Relaxed point defects in BiGa2S4 (P4/nnc)

Each is one defect in a periodic cell, named by the atoms that it adds and removes. Nearby atoms may have rearranged, and its site needn't be the most stable one. Unless it was free, the lattice is the bulk crystal's, which may come from another functional.

Ga in place of one S atom (Bi8Ga17S31, charge -1), loosely relaxed in r2SCAN:
56
Lattice="7.5939 7.5939 0 -7.5939 7.5939 0 0 0 12.1129" pbc="T T T"
Ga 1.932 5.719 0.024
Bi 1.93 1.929 1.419
S -0.658 0.725 1.512
S -3.12 3.135 1.502
S -4.471 6.941 1.505
S 3.181 6.982 1.478
S -0.644 8.257 1.52
Bi 1.911 9.513 1.463
S -3.067 10.68 1.514
S 0.702 12.099 1.519
S 0.737 4.496 1.553
Ga -1.892 1.927 3.019
Ga 2.026 5.732 2.997
Ga -5.698 5.751 3.037
Ga -1.878 9.455 3.031
S 3.363 4.456 4.342
Bi 1.951 1.952 4.547
S -0.703 3.143 4.548
S 0.85 6.925 4.519
S -6.958 7.012 4.479
S -3.135 8.258 4.532
S 4.485 8.268 4.503
S -4.534 4.572 4.597
Bi 1.929 9.463 4.606
S -0.656 10.649 4.554
Ga 2.058 5.436 5.955
Ga 5.646 9.5 6.042
Ga -5.782 5.84 6.076
Ga -1.885 9.435 6.063
Ga 0.456 4.497 7.481
Bi -2.032 5.564 7.523
Bi 5.662 5.678 7.543
S -4.785 7.239 7.55
S -0.712 0.742 7.57
S 3.104 6.716 7.627
S -0.695 8.182 7.556
S 4.329 10.626 7.562
S -3.072 10.703 7.577
S 0.681 12.118 7.585
Ga -5.757 5.87 9.053
Ga -1.85 9.446 9.072
Ga 5.593 9.461 9.08
Ga 1.897 5.362 9.182
S -4.518 4.584 10.527
S -0.749 3.094 10.567
Bi -1.874 5.697 10.637
S 0.716 6.861 10.618
S -6.955 6.995 10.65
S 4.443 8.224 10.621
S -3.084 8.267 10.596
S -0.642 10.688 10.582
Bi -1.876 13.269 10.703
S 3.231 4.399 10.793
Ga -5.7 5.736 12.098
Ga -1.854 9.473 12.105
Ga 5.67 9.474 12.105

Ga in place of one S atom (Bi8Ga17S31, charge -3), loosely relaxed in r2SCAN:
56
Lattice="7.5939 7.5939 0 -7.5939 7.5939 0 0 0 12.1129" pbc="T T T"
Ga 5.67 9.458 0.001
Bi 1.887 9.54 1.431
S -0.685 0.693 1.527
Bi 1.896 1.982 1.464
S 0.726 4.541 1.525
S -4.484 6.977 1.513
S 3.141 6.999 1.496
S -0.674 8.31 1.519
S -3.091 10.713 1.497
S 4.46 10.715 1.501
S 0.712 12.134 1.508
Ga 1.957 5.773 3.036
Ga -1.915 9.507 3.037
Ga 5.668 9.489 3.02
Ga -5.702 5.787 3.05
S 3.218 4.533 4.44
S -0.752 3.14 4.526
S -6.93 7.009 4.529
S 0.735 7.028 4.471
S -3.153 8.328 4.548
S 4.452 8.286 4.532
S -0.679 10.711 4.543
S -4.507 4.571 4.556
Bi 1.882 9.506 4.606
Bi 1.891 2.112 4.77
Ga 1.707 5.519 6.138
Ga -5.72 5.822 6.089
Ga -1.864 9.45 6.076
Ga 5.649 9.516 6.076
Ga 0.664 3.708 7.495
Bi -1.564 5.396 7.494
Bi 5.539 5.731 7.498
S -4.631 7.14 7.546
S -0.578 8.279 7.54
S 3.107 6.827 7.621
S 6.821 8.23 7.568
S -3.097 10.652 7.585
S 4.356 10.657 7.583
S 0.692 12.136 7.573
Ga 1.805 5.302 8.994
Ga -5.697 5.838 9.029
Ga -1.82 9.445 9.049
Ga 5.616 9.465 9.072
S -4.487 4.571 10.547
S -0.715 3.041 10.593
Bi -1.782 5.676 10.592
S 0.736 6.85 10.573
S -6.912 6.99 10.611
S -3.039 8.238 10.569
S 4.427 8.247 10.62
S -0.66 10.718 10.581
S 3.256 4.44 10.744
Bi 5.68 5.692 10.658
Ga 1.964 5.724 12.09
Ga -5.672 5.762 12.081
Ga -1.886 9.5 12.086

Ga in place of one S atom (Bi8Ga17S31, charge +2, atomic moments summing to 0.5 μB), loosely relaxed in r2SCAN:
56
Lattice="7.5939 7.5939 0 -7.5939 7.5939 0 0 0 12.1129" pbc="T T T"
Ga -1.947 9.526 0.008
Ga 1.862 5.767 0.081
Bi 1.859 1.926 1.43
S 6.851 8.259 1.422
Bi 1.834 9.481 1.432
S 4.415 10.714 1.447
S 0.709 12.119 1.403
S 0.626 4.499 1.495
S -4.454 6.98 1.499
S -0.748 8.308 1.511
S -3.192 10.756 1.48
S 3.083 6.936 1.611
Ga -5.713 5.724 2.964
Ga -1.96 9.545 3.008
Ga 5.637 9.476 2.952
Ga 1.783 5.728 3.078
S -0.726 3.129 4.445
S -4.486 4.493 4.46
S 0.527 7.017 4.497
S -3.176 8.328 4.518
S 4.42 8.28 4.474
S -0.734 10.776 4.506
S 0.635 14.503 4.485
Bi 1.822 1.902 4.574
Bi 1.841 9.525 4.563
S 2.882 4.505 4.672
Ga 5.64 9.519 5.944
Ga -1.943 9.545 6.006
Ga 1.876 13.277 5.953
Ga 1.569 5.759 6.135
Bi -1.856 5.762 7.388
S 3.088 7.02 7.401
Bi -1.884 13.27 7.445
S -3.148 3.177 7.459
S -4.387 6.862 7.492
S -0.712 8.31 7.524
S 6.871 8.296 7.497
S 0.683 12.086 7.523
S -3.149 10.75 7.568
Ga -5.618 5.622 9.017
Ga -1.896 9.527 9.043
Ga 5.577 9.507 8.952
Ga -5.741 9.253 9.254
Ga 2.544 6.749 9.52
S -0.767 3.062 10.496
S 3.142 4.769 10.525
S -6.802 6.936 10.495
S 4.389 8.236 10.458
S -3.126 8.277 10.545
S -4.358 4.507 10.554
Bi -1.86 5.724 10.564
S -0.698 10.718 10.584
Bi -1.814 13.227 10.642
S 0.719 7.177 10.742
Ga -5.586 5.739 12.082
Ga 5.623 9.505 12.084

Ga in place of one S atom (Bi8Ga17S31, charge -2, atomic moments summing to 0.5 μB), loosely relaxed in r2SCAN:
56
Lattice="7.5939 7.5939 0 -7.5939 7.5939 0 0 0 12.1129" pbc="T T T"
Bi 1.88 9.541 1.447
S -0.681 0.708 1.526
Bi 1.899 1.964 1.45
S 0.72 4.528 1.532
S -4.485 6.971 1.513
S 3.139 7.006 1.48
S -0.668 8.285 1.53
S -3.088 10.695 1.501
S 4.456 10.722 1.494
S 0.692 12.135 1.515
Ga -1.921 1.921 3.018
Ga -5.71 5.78 3.047
Ga 1.982 5.76 3.011
Ga -1.91 9.49 3.039
S 3.301 4.503 4.371
S -0.739 3.157 4.525
S -6.937 7.025 4.517
S 0.795 6.965 4.516
S -3.16 8.303 4.545
S 4.462 8.292 4.525
S -0.679 10.689 4.55
Bi 1.919 2.052 4.626
S -4.524 4.574 4.569
Bi 1.897 9.496 4.619
Ga 1.906 5.458 6.034
Ga -5.74 5.835 6.088
Ga -1.88 9.447 6.074
Ga 5.656 9.525 6.06
Ga 0.548 4.051 7.485
Bi -1.786 5.475 7.506
Bi 5.612 5.701 7.512
S -0.635 8.232 7.541
S 3.107 6.74 7.63
S -4.693 7.182 7.557
S 6.86 8.287 7.562
S 4.344 10.648 7.58
S -3.084 10.681 7.59
S 0.692 12.128 7.578
Ga -5.715 5.843 9.045
Ga 1.874 5.279 9.088
Ga -1.828 9.44 9.06
Ga 5.62 9.468 9.075
S -4.503 4.571 10.55
S -0.723 3.062 10.591
Bi -1.816 5.677 10.621
S 0.728 6.828 10.564
S -6.927 6.995 10.625
S -3.056 8.244 10.58
S 4.444 8.231 10.611
S -0.647 10.697 10.587
Bi -1.877 13.281 10.688
S 3.262 4.416 10.783
Ga 1.946 5.721 12.103
Ga -5.687 5.754 12.092
Ga -1.875 9.481 12.096
Ga 5.665 9.463 12.11

S in place of one Bi atom (Bi7Ga16S33, charge +1), loosely relaxed in r2SCAN:
56
Lattice="7.5939 7.5939 0 -7.5939 7.5939 0 0 0 12.1129" pbc="T T T"
Bi 1.816 9.47 1.385
S -3.069 3.134 1.48
S 3.045 6.838 1.487
S -4.751 7.189 1.548
S -0.71 8.309 1.486
S -3.285 10.635 1.507
S 0.673 12.087 1.478
S -0.366 0.961 1.597
S 0.783 4.203 1.57
S 1.622 1.927 1.699
Ga 1.944 5.611 3.046
Ga -1.975 9.522 2.981
Ga 1.807 13.34 3.014
Ga -1.872 2.077 3.073
S 0.704 6.858 4.504
S -3.175 8.265 4.507
S 4.515 8.329 4.46
Bi 1.866 9.487 4.537
S -0.702 10.679 4.501
S 3.056 12.085 4.472
S -0.641 3.186 4.622
S 3.139 4.403 4.57
S 0.62 14.536 4.575
Bi -5.702 9.468 4.672
Ga -1.91 9.467 6.026
Ga 1.877 13.264 6.047
Ga 1.892 5.67 6.064
Ga 5.68 9.48 6.068
Bi -1.915 5.675 7.477
S -4.488 6.899 7.54
S -0.699 8.24 7.536
S 6.912 8.249 7.55
S -3.125 10.689 7.538
Bi -1.903 13.253 7.485
S 0.666 4.448 7.559
S 3.12 6.878 7.573
S 4.469 10.686 7.589
S 0.675 12.046 7.565
Ga -1.86 1.888 9.084
Ga 1.909 5.636 9.078
Ga -1.919 9.453 9.056
Ga 1.87 13.302 9.071
S -0.607 3.172 10.524
S 3.143 4.368 10.535
S -3.156 8.236 10.545
S 0.603 14.536 10.53
S -4.504 4.568 10.642
Bi -1.911 5.723 10.638
S 0.707 6.802 10.643
S -0.733 10.675 10.594
Bi -1.887 13.225 10.642
S 4.596 8.287 10.677
Ga -1.782 2.035 12.072
Ga 1.951 5.51 12.087
Ga -5.774 5.819 12.096
Ga -2.029 9.491 12.097

S in place of one Bi atom (Bi7Ga16S33, charge -1), loosely relaxed in r2SCAN:
56
Lattice="7.5939 7.5939 0 -7.5939 7.5939 0 0 0 12.1129" pbc="T T T"
Ga -1.712 2.005 0.041
Ga -5.541 5.635 0.025
Ga -2.01 9.539 -0.001
S 0.315 4.854 1.351
Bi 1.802 9.484 1.441
S -3.205 10.767 1.439
S -4.172 6.63 1.475
S 3.06 6.938 1.518
S -0.71 8.366 1.508
S 4.514 10.669 1.505
S 0.702 12.085 1.511
S -0.446 0.804 1.717
S 1.394 1.752 1.985
Ga 1.655 5.721 2.904
Ga -2.003 9.631 2.942
Ga -5.517 5.656 2.962
Ga -1.955 1.995 3.115
S 2.928 4.425 4.371
S -3.194 8.338 4.454
S 4.449 8.269 4.54
S -0.725 10.735 4.526
S 0.733 14.399 4.499
Bi 1.757 1.829 4.563
S -0.748 3.158 4.637
S 0.604 6.939 4.555
Bi 1.808 9.482 4.575
S 3.143 11.979 4.569
Ga 1.878 5.667 5.974
Ga -1.964 9.487 5.996
Ga 1.914 13.217 6.045
Ga 5.633 9.457 6.102
S 0.692 4.483 7.549
Bi -1.902 5.664 7.494
S 3.155 6.868 7.479
S -0.744 8.255 7.499
S -3.147 10.708 7.547
Bi -1.874 13.24 7.532
S -4.479 6.859 7.56
S 6.932 8.235 7.553
S 0.691 12.019 7.575
S 4.491 10.657 7.664
Ga 1.918 5.731 9.037
Ga -1.925 9.456 9.049
Ga -1.791 1.875 9.131
Ga 1.924 13.222 9.098
S -4.401 4.409 10.548
S 0.689 7.031 10.457
S -0.549 3.142 10.579
S 3.088 4.563 10.598
S -3.13 8.24 10.557
S -0.711 10.672 10.557
S 0.734 14.418 10.632
Bi -1.852 5.747 10.651
S 4.673 8.264 10.714
Bi -1.857 13.216 10.672
Ga 1.793 5.793 12.08

S in place of one Bi atom (Bi7Ga16S33, charge -3), loosely relaxed in r2SCAN:
56
Lattice="7.5939 7.5939 0 -7.5939 7.5939 0 0 0 12.1129" pbc="T T T"
Ga -5.555 5.649 0.018
Ga 1.77 5.739 0.025
Ga 5.657 9.363 0.028
Ga -1.844 9.637 0.023
S 0.337 4.763 1.416
S -4.136 6.636 1.413
S 6.623 7.917 1.413
Bi 1.905 9.492 1.435
S -2.844 11.044 1.419
S 3.034 6.909 1.535
S -0.671 8.366 1.527
S 4.488 10.622 1.542
S 0.769 12.072 1.523
S 1.898 1.9 2.277
Ga -5.485 5.724 2.953
Ga 1.69 5.665 2.962
Ga 5.722 9.264 2.965
Ga -1.929 9.695 2.958
S -0.776 3.023 4.487
S 3.039 4.575 4.493
S -3.003 8.341 4.491
S 0.762 14.399 4.489
S -4.401 4.418 4.554
S 0.607 6.969 4.564
S 4.419 8.193 4.57
Bi -5.696 9.481 4.566
Bi 1.898 9.493 4.578
S -0.626 10.787 4.558
Ga 1.892 5.759 6.017
Ga -1.83 9.502 6.014
Ga 5.626 9.49 6.018
Ga 1.906 13.213 6.014
Bi -1.894 5.704 7.522
Bi 5.69 5.7 7.521
S -4.482 6.868 7.549
S -3.131 3.134 7.571
S 0.689 4.52 7.56
S 3.122 6.936 7.567
S -0.655 8.276 7.565
S 6.865 8.281 7.557
S -3.075 10.705 7.553
S 0.67 12.052 7.569
Ga 1.9 5.735 9.083
Ga -1.856 9.5 9.079
Ga 5.658 9.496 9.084
Ga 1.903 13.252 9.077
S 0.653 6.98 10.528
S 4.415 8.248 10.531
S -0.618 10.76 10.522
S 3.162 12.012 10.518
S -0.742 3.077 10.624
S 3.081 4.545 10.618
S -3.039 8.322 10.621
S 0.729 14.443 10.616
Bi -1.89 5.704 10.694
Bi 5.698 5.707 10.698

S in place of one Bi atom (Bi7Ga16S33, charge -2, atomic moments summing to 0.6 μB), loosely relaxed in r2SCAN:
56
Lattice="7.5939 7.5939 0 -7.5939 7.5939 0 0 0 12.1129" pbc="T T T"
Ga 1.837 5.636 0.031
Ga -5.63 5.761 0.029
Ga 5.629 9.366 0.003
Ga -1.827 9.627 0.004
S 6.593 7.917 1.394
Bi 1.903 9.492 1.434
S -2.809 11.051 1.405
S 0.548 4.519 1.494
S -4.36 6.896 1.501
S 3.04 6.907 1.52
S -0.671 8.34 1.522
S 4.482 10.651 1.529
S 0.762 12.081 1.514
S -5.696 9.475 2.195
Ga 5.698 9.265 2.938
Ga -1.895 9.709 2.941
Ga -5.578 5.724 2.989
Ga 1.775 5.67 2.988
S -0.725 2.997 4.449
S -4.434 4.451 4.544
S 3.062 4.515 4.519
S -6.862 6.869 4.525
S -3.055 8.383 4.457
S 0.64 6.941 4.552
S 4.424 8.208 4.562
Bi -5.691 9.483 4.632
Bi 1.902 9.492 4.576
S -0.624 10.779 4.561
Ga 1.89 5.726 6.036
Ga -1.854 9.513 6.012
Ga 5.658 9.478 6.009
Ga 1.908 13.247 6.037
S -3.118 3.131 7.541
Bi -1.893 5.699 7.513
Bi 5.694 5.694 7.514
S -0.668 8.269 7.542
S 0.683 4.496 7.568
S -4.474 6.888 7.562
S 3.119 6.914 7.566
S 6.882 8.278 7.551
S -3.085 10.706 7.553
S 0.681 12.066 7.574
Ga 1.918 5.7 9.092
Ga -1.855 9.497 9.071
Ga 5.66 9.491 9.068
Ga 1.889 13.283 9.091
S 4.399 8.247 10.506
S -0.602 10.752 10.506
S -0.753 3.075 10.615
S -4.457 4.501 10.588
S 3.118 4.484 10.596
S -6.906 6.91 10.591
S 0.675 6.899 10.583
S -3.033 8.316 10.617
Bi -1.888 5.698 10.694
Bi 5.697 5.703 10.671

S in place of one Ga atom (Bi8Ga15S33, charge +1), loosely relaxed in r2SCAN:
56
Lattice="7.5939 7.5939 0 -7.5939 7.5939 0 0 0 12.1129" pbc="T T T"
S 1.811 5.39 0.048
Ga -1.947 9.527 0.019
S 2.856 6.609 1.353
Bi 1.801 9.614 1.405
Bi 1.804 1.917 1.492
S -4.491 6.992 1.523
S 6.873 8.241 1.505
S -0.698 8.341 1.541
S -3.186 10.73 1.528
S 4.444 10.686 1.478
S 0.738 12.082 1.487
S 0.281 4.465 1.758
Ga -5.649 5.722 3.036
Ga -1.942 9.546 3.048
Ga 5.666 9.495 3.004
Ga 1.665 5.598 3.122
S -0.698 3.102 4.516
S -4.441 4.477 4.519
S 3.046 4.48 4.533
S -6.901 6.9 4.539
S 4.436 8.277 4.499
S -0.686 10.742 4.549
S 0.64 6.972 4.6
S -3.125 8.3 4.557
Bi 1.887 9.541 4.587
Bi 1.877 1.879 4.66
Ga -5.653 5.695 6.045
Ga 5.663 9.488 6.032
Ga 1.904 5.744 6.078
Ga -1.87 9.489 6.069
S -0.668 0.696 7.532
Bi -1.864 5.714 7.497
S -4.417 6.937 7.531
Bi -1.832 13.313 7.462
S -3.105 3.133 7.56
S 0.724 4.5 7.602
S 3.165 6.96 7.555
S -0.659 8.277 7.615
S -3.072 10.735 7.56
S 0.726 12.1 7.581
Ga 2.096 5.614 9.041
Ga -1.885 1.902 9.057
Ga -5.651 5.771 9.053
Ga -1.893 9.522 9.101
S 3.438 4.418 10.373
S -0.693 3.128 10.597
S -4.434 4.511 10.577
S -6.816 6.997 10.575
S -3.106 8.277 10.598
S 4.49 8.255 10.552
S -0.661 10.703 10.63
Bi -1.82 13.321 10.599
Bi -1.993 5.659 10.687
S 0.911 6.692 10.793
Ga -5.644 5.772 12.086
Ga 5.679 9.473 12.085

S in place of one Ga atom (Bi8Ga15S33, charge +3), loosely relaxed in r2SCAN:
56
Lattice="7.5939 7.5939 0 -7.5939 7.5939 0 0 0 12.1129" pbc="T T T"
Ga -1.86 2.05 0.043
Ga -5.678 5.709 0.01
S 2 5.552 0.079
S 0.608 4.686 1.353
S 3.033 6.771 1.447
Bi 1.821 9.62 1.403
S -4.494 6.922 1.541
S -0.636 8.332 1.47
S 6.887 8.268 1.503
Bi -5.643 9.359 1.475
S -3.163 10.689 1.487
S 0.665 12.078 1.514
S -3.074 3.206 1.572
Ga -1.917 9.472 3
Ga 1.769 5.701 3.114
Ga 5.668 9.484 3.056
Ga 1.88 13.282 3.086
S -3.097 8.135 4.429
S 0.479 6.893 4.495
S 4.419 8.23 4.478
S -0.724 10.664 4.548
S 0.628 14.49 4.544
S -0.654 3.003 4.596
S 2.994 4.492 4.554
Bi -5.669 9.388 4.642
Bi 1.834 9.484 4.581
S 3.034 12.01 4.58
Ga 1.713 5.735 6.041
Ga -1.887 9.292 5.992
Ga 5.652 9.372 6.078
Ga 1.766 13.21 6.087
Bi 5.314 5.541 7.256
S 3.006 7.195 7.275
S -3.217 10.5 7.378
Bi -1.956 5.639 7.544
S -4.557 6.794 7.599
S 6.772 8.032 7.588
S -0.698 8.202 7.626
S 4.488 10.613 7.62
S 0.457 12.035 7.574
S 0.788 4.578 7.766
Ga 2.203 5.932 8.978
Ga -1.936 9.541 9.049
Ga 1.743 13.186 9.042
Ga 5.739 9.39 9.103
S 4.243 4.996 9.647
S -0.687 3.147 10.552
Bi -2.075 5.668 10.647
S -3.135 8.284 10.579
S -0.717 10.776 10.599
S 3.101 12.081 10.589
S 0.592 14.477 10.633
S 1.035 6.769 10.837
S 4.569 8.228 10.769
Bi 5.855 5.963 11.54
Ga -1.896 9.508 12.066

S in place of one Ga atom (Bi8Ga15S33, charge -1), loosely relaxed in r2SCAN:
56
Lattice="7.5939 7.5939 0 -7.5939 7.5939 0 0 0 12.1129" pbc="T T T"
Ga -5.593 5.777 0.022
Ga 5.706 9.464 0.032
S 2.588 6.741 1.221
Bi 1.821 9.521 1.424
Bi 1.799 2.009 1.528
S -0.73 8.378 1.536
S 4.452 10.642 1.544
S -3.149 10.817 1.484
S 0.746 12.121 1.509
S -4.369 6.916 1.554
S 6.911 8.237 1.565
S 0.306 4.145 1.915
Ga 1.639 5.53 3.002
Ga -5.595 5.708 3.032
Ga -1.938 9.629 3.006
Ga -1.871 1.915 3.073
S 3.098 4.492 4.454
S 4.459 8.237 4.527
S -3.097 8.318 4.493
S -0.648 10.75 4.537
S 3.162 12.021 4.544
S -6.827 6.893 4.574
S 0.655 6.907 4.566
Bi -5.662 9.481 4.649
Bi 1.901 9.457 4.587
S -0.697 3.034 4.676
Ga 1.953 5.697 6.034
Ga -1.863 9.49 6.02
Ga -5.618 5.652 6.075
Ga 5.657 9.403 6.117
Bi -1.806 5.653 7.462
S -4.372 6.901 7.541
S 3.249 6.898 7.487
S -3.08 10.705 7.504
Bi -1.812 13.263 7.473
S 0.781 4.499 7.595
S 6.92 8.232 7.628
S -0.674 8.26 7.553
S 4.492 10.686 7.621
S 0.791 12.067 7.633
Ga 2.146 5.658 9.095
Ga -5.604 5.767 9.108
Ga -1.914 9.5 9.053
Ga 5.701 9.461 9.136
S 0.911 7.164 10.349
S 3.332 4.34 10.41
S -0.687 3.113 10.63
S -4.33 4.547 10.615
Bi 5.59 5.597 10.62
Bi -1.875 5.738 10.605
S -6.791 6.957 10.614
S -3.118 8.276 10.576
S 4.477 8.251 10.633
S -0.673 10.69 10.573
S 1.008 6.047 12.107
Ga -1.955 9.551 12.102

S in place of one Ga atom (Bi8Ga15S33, charge -3), loosely relaxed in r2SCAN:
56
Lattice="7.5939 7.5939 0 -7.5939 7.5939 0 0 0 12.1129" pbc="T T T"
S 2.481 7.103 0.577
Bi 1.757 9.482 1.302
Bi 1.776 2.048 1.48
S -4.479 6.845 1.504
S -0.778 8.216 1.454
S 6.885 8.29 1.515
S 4.408 10.644 1.492
S -3.175 10.674 1.474
S 0.458 12.261 1.462
S 0.683 4.365 1.672
S 3.814 6.485 2.037
Ga 2.088 5.443 3.011
Ga -1.982 9.432 2.957
Ga 5.655 9.488 3.025
Ga 1.812 13.283 2.955
S -0.708 10.642 4.432
S -0.706 3.117 4.543
S 0.794 6.793 4.464
S -3.174 8.239 4.507
Bi 1.854 9.361 4.472
S 3.013 12.011 4.47
S 0.616 14.451 4.54
S 4.477 8.306 4.602
Bi -5.758 9.422 4.626
S 3.126 4.28 4.732
Ga -1.935 9.49 5.984
Ga 1.851 13.215 6.026
Ga -1.898 1.935 6.08
Ga 1.898 5.643 6.11
S -0.644 0.673 7.533
Bi -1.855 5.681 7.489
Bi 5.641 5.699 7.503
S -4.498 6.836 7.517
S -0.692 8.287 7.465
S -3.095 10.698 7.536
S -3.058 3.144 7.628
S 0.655 4.481 7.634
S 3.107 6.891 7.59
S 0.641 12.043 7.571
Ga -1.866 9.473 9.035
Ga -1.763 1.914 9.088
Ga 1.868 13.277 9.094
Ga 1.875 5.724 9.245
S 0.503 7.107 10.339
S 3.172 4.397 10.471
S -6.912 6.967 10.537
S -3.137 8.238 10.5
S 4.521 8.314 10.498
S -0.609 3.121 10.642
Bi 5.468 5.63 10.64
Bi -1.722 5.788 10.637
S -0.738 10.703 10.596
S 3.052 12.067 10.605
Ga -1.989 9.454 12.066
Ga 5.674 9.491 12.09
Ga 1.83 13.33 12.084

S in place of one Ga atom (Bi8Ga15S33, charge -5), loosely relaxed in r2SCAN:
56
Lattice="7.5939 7.5939 0 -7.5939 7.5939 0 0 0 12.1129" pbc="T T T"
Ga -1.914 9.535 0.068
Bi 1.816 2.004 1.343
S 0.756 4.62 1.376
Bi 1.77 9.336 1.394
S 4.36 10.612 1.439
S 6.842 8.206 1.471
S 0.666 12.089 1.494
S -4.571 6.971 1.577
S 3.236 6.989 1.595
S -3.171 10.716 1.553
S -0.817 8.294 1.684
Ga 5.581 9.41 2.939
Ga 1.966 5.687 2.989
Ga -2.003 9.564 3.139
Ga 1.809 13.297 3.053
S 3.336 4.429 4.301
S -0.796 3.091 4.353
S 4.442 8.264 4.539
S 3.037 12.047 4.537
S 0.803 6.752 4.636
Bi 1.869 9.377 4.629
S -0.688 10.756 4.59
S 0.588 14.455 4.582
Bi 1.841 2.054 4.655
S -3.119 8.335 4.691
Ga -1.904 1.946 6.009
Ga 2.14 5.381 6.116
Ga 1.853 13.28 6.104
Ga -1.87 9.577 6.157
S 1.227 3.5 6.823
S 3.223 6.822 7.414
S -3.04 3.186 7.545
Bi 5.58 5.724 7.486
S -4.594 7.022 7.522
S 6.869 8.271 7.519
Bi -1.678 5.81 7.601
S -0.567 8.425 7.616
S -3.072 10.735 7.701
S 0.788 12.008 7.653
S 0.45 5.274 8.878
Ga -1.889 1.919 9.056
Ga -5.608 5.733 9.105
Ga -1.792 9.557 9.178
S 4.362 8.272 10.471
S -4.413 4.543 10.639
Bi -1.316 5.844 10.621
S -6.829 6.976 10.589
S -3.026 8.32 10.639
S -0.702 2.948 10.681
S 3.219 4.538 10.702
Bi 5.545 5.724 10.687
S -0.659 10.801 10.721
S 0.879 7.646 11.142
Ga 2.043 5.933 11.958
Ga -5.676 5.719 12.09
Ga 5.585 9.372 12.06

S in place of one Ga atom (Bi8Ga15S33, charge +2, atomic moments summing to 0.7 μB), loosely relaxed in r2SCAN:
56
Lattice="7.5939 7.5939 0 -7.5939 7.5939 0 0 0 12.1129" pbc="T T T"
Ga -1.931 9.49 0.002
S 1.776 5.523 0.203
Bi 1.809 9.635 1.396
S 2.904 6.746 1.458
S -4.488 6.988 1.501
S 6.892 8.218 1.468
S -0.672 8.332 1.533
Bi -5.695 9.39 1.459
S -3.175 10.699 1.509
S 4.481 10.689 1.459
S 0.709 12.104 1.475
S 0.396 4.709 1.563
Ga -5.691 5.731 3.027
Ga -1.916 9.537 3.039
Ga 5.679 9.457 2.974
Ga 1.72 5.714 3.2
S -0.674 3.084 4.464
S -4.463 4.5 4.499
S -3.097 8.287 4.543
S 4.432 8.259 4.465
S -0.673 10.759 4.526
S 0.665 14.514 4.519
S 3.033 4.496 4.553
Bi -5.702 9.445 4.619
Bi 1.895 9.571 4.572
S 0.616 6.985 4.668
Ga -5.687 5.711 6.03
Ga -1.832 9.489 6.041
Ga 5.664 9.472 5.986
Ga 1.89 5.728 6.136
S -3.094 3.11 7.522
Bi -1.877 5.711 7.508
S -4.445 6.928 7.526
S 6.91 8.239 7.487
S -3.082 10.705 7.519
S 3.153 6.968 7.6
S -0.659 8.273 7.613
S 0.687 12.092 7.555
S 0.714 4.515 7.676
Bi -1.875 13.277 7.662
Ga -5.685 5.755 9.034
Ga 5.711 9.462 9.021
Ga 2.092 5.636 9.12
Ga -1.914 9.508 9.086
S 3.524 4.351 10.266
S -0.702 3.109 10.554
S -4.463 4.495 10.559
Bi -2.036 5.628 10.635
S -6.867 6.971 10.564
S 4.502 8.217 10.55
S -3.114 8.259 10.589
S -0.668 10.699 10.622
S 0.89 6.721 10.878
Bi -1.872 13.276 10.872
Ga -5.674 5.757 12.062
Ga 5.696 9.466 12.062

S in place of one Ga atom (Bi8Ga15S33, charge -2, atomic moments summing to 0.7 μB), loosely relaxed in r2SCAN:
56
Lattice="7.5939 7.5939 0 -7.5939 7.5939 0 0 0 12.1129" pbc="T T T"
Ga -5.694 5.73 0.047
Ga -1.911 9.494 0.037
Ga 5.674 9.395 0.056
Bi 1.802 2.08 1.506
S -4.409 6.884 1.524
Bi 1.936 9.284 1.499
S 4.455 10.642 1.54
S -3.131 10.815 1.477
S 0.686 12.101 1.53
S 3.098 6.947 1.561
S 6.935 8.245 1.584
S -0.743 8.332 1.627
S 0.464 4.304 1.775
Ga 1.849 5.663 2.889
Ga -5.633 5.672 3.006
Ga -1.93 9.654 3.034
Ga -1.883 1.903 3.068
S 3.113 4.453 4.47
S 0.692 6.892 4.537
S -3.135 8.335 4.494
S 3.154 12.012 4.54
Bi 1.915 1.917 4.623
S -0.695 3.091 4.626
S -6.821 6.884 4.578
S 4.481 8.262 4.563
Bi 1.897 9.425 4.622
S -0.656 10.756 4.588
Ga 1.949 5.673 5.997
Ga -1.912 9.497 6.034
Ga -5.613 5.641 6.068
Ga 5.692 9.445 6.1
S 3.291 6.889 7.407
Bi -1.796 5.637 7.537
S -0.706 8.254 7.541
Bi -1.814 13.228 7.488
S -3.089 3.092 7.63
S 0.788 4.521 7.619
S -4.379 6.864 7.577
S 6.911 8.222 7.62
S -3.106 10.68 7.569
S 0.783 12.043 7.62
Ga -5.65 5.736 9.122
Ga 2.16 5.735 9.051
Ga 5.67 9.41 9.137
Ga -1.913 9.453 9.091
S 1.107 7.473 10.122
S 3.231 4.423 10.472
S -0.709 3.028 10.644
Bi 5.553 5.577 10.638
S -6.837 6.943 10.606
S -3.068 8.215 10.629
S 4.443 8.212 10.64
S -0.688 10.676 10.597
S 3.109 12.024 10.623
Bi -1.937 5.554 10.693
S 0.514 6.293 11.645
